Relaxed structures: Fm-3m Cu(111) on P63/mmc Hf(0001)

7 cells of Cu(111) on 4 of Hf(0001), with [3-1-2] along [11-20]; the film is strained by −4.7% and −4.7% in the plane and +2.8% along its normal. The learned potential PET-MAD placed the film on the substrate, for up to three pairs of terminations. DFT then relaxed up to 6 Å on each side of the interface, with the rest of the substrate held and the rest of the film rigid, and the same atoms of each slab alone.

The interface (Cu42Hf20), relaxed in r2SCAN+rVV10:
62
Lattice="6.3655 0 0 -3.1827 5.5126 0 0 0 36" pbc="T T F"
Hf 1.588 0.919 6.564
Hf 4.771 0.919 6.564
Hf -0.003 3.675 6.564
Hf 3.179 3.675 6.564
Hf -0.001 1.836 8.984
Hf 3.182 1.836 8.984
Hf -1.592 4.593 8.984
Hf 1.591 4.593 8.984
Hf 1.591 0.919 11.547
Hf 4.774 0.919 11.547
Hf 0 3.675 11.547
Hf 3.183 3.675 11.547
Hf -0.001 1.827 14.076
Hf 3.183 1.834 14.101
Hf -1.601 4.594 14.068
Hf 1.594 4.604 14.073
Hf 1.574 0.889 16.535
Hf 0.006 3.67 16.491
Hf 3.18 3.702 16.532
Hf 4.805 0.907 16.555
Cu 0.471 2.246 18.809
Cu -1.366 3.846 18.819
Cu 0.975 4.636 18.83
Cu 3.214 5.421 18.78
Cu 2.362 0.65 19.004
Cu 2.707 2.995 18.997
Cu 4.57 1.53 19.062
Cu 5.039 0.143 21.049
Cu 0.933 0.94 21.025
Cu 3.67 4.093 21.026
Cu 3.21 1.726 21.142
Cu -0.869 2.528 21.075
Cu 1.383 3.3 21.052
Cu -0.416 4.865 21.056
Cu 3.66 0.409 23.198
Cu -0.433 1.2 23.175
Cu 1.833 1.99 23.195
Cu 4.117 2.782 23.197
Cu 0.022 3.565 23.186
Cu 2.296 4.349 23.171
Cu -1.8 5.14 23.165
Cu 2.289 0.675 25.305
Cu 4.563 1.463 25.305
Cu 0.471 2.25 25.305
Cu 2.744 3.038 25.305
Cu -1.348 3.825 25.305
Cu 0.925 4.613 25.305
Cu 3.199 5.4 25.305
Cu 5.023 0.143 27.396
Cu 0.931 0.93 27.396
Cu 3.204 1.718 27.396
Cu -0.888 2.506 27.396
Cu 1.385 3.293 27.396
Cu 3.659 4.08 27.396
Cu -0.433 4.868 27.396
Cu 3.659 0.406 29.496
Cu -0.433 1.194 29.496
Cu 1.841 1.981 29.496
Cu 4.114 2.769 29.496
Cu 0.022 3.556 29.496
Cu 2.295 4.344 29.496
Cu -1.797 5.131 29.496

The strained slab of Fm-3m Cu(111) alone (Cu42), relaxed in r2SCAN+rVV10:
42
Lattice="6.3655 0 0 -3.1827 5.5126 0 0 0 24" pbc="T T F"
Cu 2.312 0.669 6.695
Cu 4.585 1.457 6.695
Cu 0.493 2.244 6.695
Cu 2.767 3.032 6.695
Cu -1.325 3.819 6.695
Cu 0.948 4.607 6.695
Cu 3.221 5.394 6.695
Cu 5.036 0.144 8.811
Cu 0.944 0.932 8.811
Cu 3.218 1.719 8.811
Cu -0.874 2.507 8.811
Cu 1.399 3.294 8.811
Cu 3.672 4.082 8.811
Cu -0.42 4.869 8.811
Cu 3.664 0.406 10.924
Cu -0.428 1.194 10.924
Cu 1.846 1.981 10.924
Cu 4.119 2.768 10.924
Cu 0.027 3.556 10.924
Cu 2.3 4.343 10.924
Cu -1.792 5.131 10.924
Cu 2.306 0.681 13.044
Cu 4.58 1.469 13.044
Cu 0.487 2.256 13.044
Cu 2.761 3.044 13.044
Cu -1.331 3.831 13.044
Cu 0.942 4.619 13.044
Cu 3.216 5.406 13.044
Cu 5.04 0.149 15.135
Cu 0.947 0.936 15.135
Cu 3.221 1.724 15.135
Cu -0.871 2.511 15.135
Cu 1.402 3.299 15.135
Cu 3.675 4.087 15.135
Cu -0.417 4.874 15.135
Cu 3.676 0.412 17.235
Cu -0.416 1.2 17.235
Cu 1.857 1.987 17.235
Cu 4.131 2.775 17.235
Cu 0.039 3.562 17.235
Cu 2.312 4.35 17.235
Cu -1.78 5.137 17.235
